Relaxed structures from a DFT study of these cases:
- off-center H on Si's site in NiSi (Pnma)
- interstitial H in NiSi (Pnma)
- off-center H on Ni's site in NiSi (Pnma)

They can include metastable forms and reference structures, such as a clean host or a free molecule. Learned potentials proposed many of the starting structures, and made any amorphous part.

A periodic cell (HNi96Si95), relaxed in r2SCAN:
192
Lattice="-10.2237 10.0283 0 10.2237 10.0283 0 0 -10.0283 -11.1466" pbc="T T T"
Si 0.909 -5.852 -10.682
Si -4.204 -2.507 -10.675
Si 0.915 -2.507 -10.682
Si 6.016 -2.507 -10.686
Si -9.313 0.836 -10.688
Si -4.192 0.843 -10.687
Si 0.909 0.838 -10.682
Si 6.029 0.837 -10.681
Si -4.195 4.178 -10.681
Si 0.911 4.178 -10.688
Si 6.031 4.171 -10.687
Si 0.92 7.521 -10.679
Ni -2.598 -4.17 -10.087
Ni 2.517 -4.182 -10.094
Ni -7.709 -0.83 -10.1
Ni -2.598 -0.844 -10.087
Ni 2.517 -0.832 -10.094
Ni 7.626 -0.839 -10.088
Ni -7.712 2.502 -10.088
Ni -2.593 2.508 -10.092
Ni 2.512 2.512 -10.088
Ni 7.631 2.506 -10.092
Ni 2.515 5.844 -10.1
Ni -2.598 5.853 -10.088
Ni -0.04 -7.523 -9.412
Ni -0.041 -4.178 -9.412
Ni -5.152 -0.817 -9.433
Ni -0.041 -0.836 -9.412
Ni 5.072 -0.833 -9.412
Ni -5.15 2.507 -9.408
Ni -0.04 2.509 -9.412
Ni 5.074 2.507 -9.408
Ni -5.152 5.847 -9.412
Ni -0.038 5.849 -9.411
Ni 5.071 5.831 -9.433
Ni -0.038 9.194 -9.411
Si -1.648 -5.841 -8.82
Si -1.647 -2.507 -8.803
Si 3.474 -2.507 -8.83
Si -6.754 0.832 -8.816
Si -1.648 0.827 -8.82
Si 3.47 0.84 -8.823
Si 8.58 0.835 -8.821
Si -6.753 4.174 -8.823
Si -1.644 4.179 -8.821
Si 3.469 4.182 -8.816
Si -1.642 7.521 -8.819
Si 3.471 7.521 -8.846
Si 1.645 -4.182 -7.898
Si -3.504 -0.865 -7.871
Si 1.645 -0.832 -7.898
Si -8.579 2.493 -7.888
Si -3.468 2.492 -7.889
Si 1.645 2.521 -7.888
Si 6.756 2.522 -7.889
Si -3.473 5.847 -7.893
Si 1.647 5.855 -7.896
Si 6.72 5.879 -7.871
Si -3.473 9.196 -7.893
Si 1.647 9.187 -7.896
Ni 5.118 7.521 -7.368
Ni 0.042 -5.854 -7.31
Ni 0.053 -2.507 -7.309
Ni -5.074 0.833 -7.307
Ni 0.042 0.84 -7.31
Ni 5.152 0.851 -7.303
Ni -5.072 4.163 -7.303
Ni 0.038 4.179 -7.305
Ni 5.15 4.181 -7.307
Ni -5.073 7.521 -7.305
Ni 0.041 7.521 -7.309
Ni 0.038 10.863 -7.305
Ni -2.518 -2.507 -6.633
Ni 2.604 -2.507 -6.632
Ni -2.52 0.81 -6.626
Ni 2.599 0.842 -6.627
Ni -7.625 4.172 -6.627
Ni -2.52 4.174 -6.625
Ni 2.612 4.206 -6.622
Ni 7.704 4.204 -6.626
Ni -2.521 7.521 -6.625
Ni 2.612 7.521 -6.631
Ni 2.612 10.836 -6.622
Ni -2.52 10.868 -6.625
Si -0.907 -4.174 -6.042
Si -0.907 -0.84 -6.042
Si 4.203 -0.827 -6.04
Si -6.021 2.488 -6.032
Si -0.919 2.503 -6.04
Si 4.203 2.526 -6.032
Si -6.021 5.842 -6.04
Si -0.916 5.852 -6.037
Si 4.274 5.912 -5.998
Si 4.274 9.131 -5.998
Si -0.916 9.19 -6.037
Si -0.919 12.54 -6.04
Si 0.931 -2.507 -5.116
Si -4.192 0.766 -5.099
Si 0.913 0.833 -5.113
Si -4.199 4.163 -5.104
Si 0.919 4.182 -5.114
Si 6.032 4.249 -5.099
Si -4.201 7.521 -5.108
Si 0.926 7.521 -5.114
H 7.092 7.521 -5.116
Si -4.199 10.879 -5.104
Si 0.919 10.86 -5.114
Si 0.913 14.21 -5.113
Ni -2.594 -0.892 -4.522
Ni 2.525 -0.829 -4.521
Ni -2.599 2.49 -4.524
Ni 2.517 2.512 -4.522
Ni -7.699 5.843 -4.521
Ni -2.598 5.849 -4.519
Ni 2.519 5.849 -4.525
Ni 7.63 5.906 -4.522
Ni -2.598 9.194 -4.519
Ni 2.519 9.194 -4.525
Ni 2.517 12.53 -4.522
Ni -2.599 12.552 -4.524
Ni -0.029 -0.848 -3.844
Ni -5.146 2.478 -3.843
Ni -0.043 2.503 -3.846
Ni 5.078 2.536 -3.843
Ni -5.148 5.845 -3.843
Ni 5.012 5.813 -3.8
Ni -0.04 5.85 -3.842
Ni -5.148 9.198 -3.843
Ni -0.04 9.192 -3.842
Ni 5.012 9.229 -3.8
Ni -0.043 12.54 -3.846
Ni -0.029 15.891 -3.844
Si -1.645 0.802 -3.276
Si 3.478 0.848 -3.254
Si -6.746 4.166 -3.254
Si -1.643 4.171 -3.258
Si -6.749 7.521 -3.254
Si 3.492 7.521 -3.273
Si -1.643 10.871 -3.258
Si -1.645 14.241 -3.276
Si 3.473 4.178 -3.243
Si -1.643 7.521 -3.249
Si 8.585 7.521 -3.21
Si 3.473 10.865 -3.243
Si 6.729 5.869 -2.354
Si 6.729 9.174 -2.354
Si -3.461 2.492 -2.331
Si 1.635 2.506 -2.326
Si -3.472 5.845 -2.321
Si 1.643 5.855 -2.329
Si -8.576 9.192 -2.326
Si -3.472 9.197 -2.321
Si 1.643 9.188 -2.329
Si 1.635 12.536 -2.326
Si -3.461 12.551 -2.331
Si 1.647 15.879 -2.326
Ni 0.032 0.829 -1.741
Ni -5.068 4.163 -1.739
Ni 0.035 4.178 -1.734
Ni 5.15 4.158 -1.708
Ni -5.071 7.521 -1.734
Ni 0.036 7.521 -1.731
Ni 5.145 7.521 -1.738
Ni -5.068 10.879 -1.739
Ni 0.035 10.864 -1.734
Ni 5.15 10.884 -1.708
Ni 0.032 14.214 -1.741
Ni 0.049 17.55 -1.723
Ni -2.516 4.171 -1.059
Ni 2.589 4.178 -1.053
Ni -7.623 7.521 -1.055
Ni -2.523 7.521 -1.053
Ni 2.593 7.521 -1.056
Ni 7.703 10.843 -1.067
Ni -7.63 10.865 -1.058
Ni -2.516 10.871 -1.059
Ni 2.589 10.864 -1.053
Ni -2.521 14.227 -1.067
Ni 2.593 14.206 -1.058
Ni 7.706 7.521 -1.037
Si -0.918 2.5 -0.468
Si -6.023 5.84 -0.472
Si -0.92 5.85 -0.461
Si 4.195 5.846 -0.469
Si -6.023 9.202 -0.472
Si -0.92 9.192 -0.461
Si 4.195 9.197 -0.469
Si 9.307 9.19 -0.459
Si -6.031 12.53 -0.45
Si -0.918 12.543 -0.468
Si 4.193 12.541 -0.45
Si -0.916 15.88 -0.459
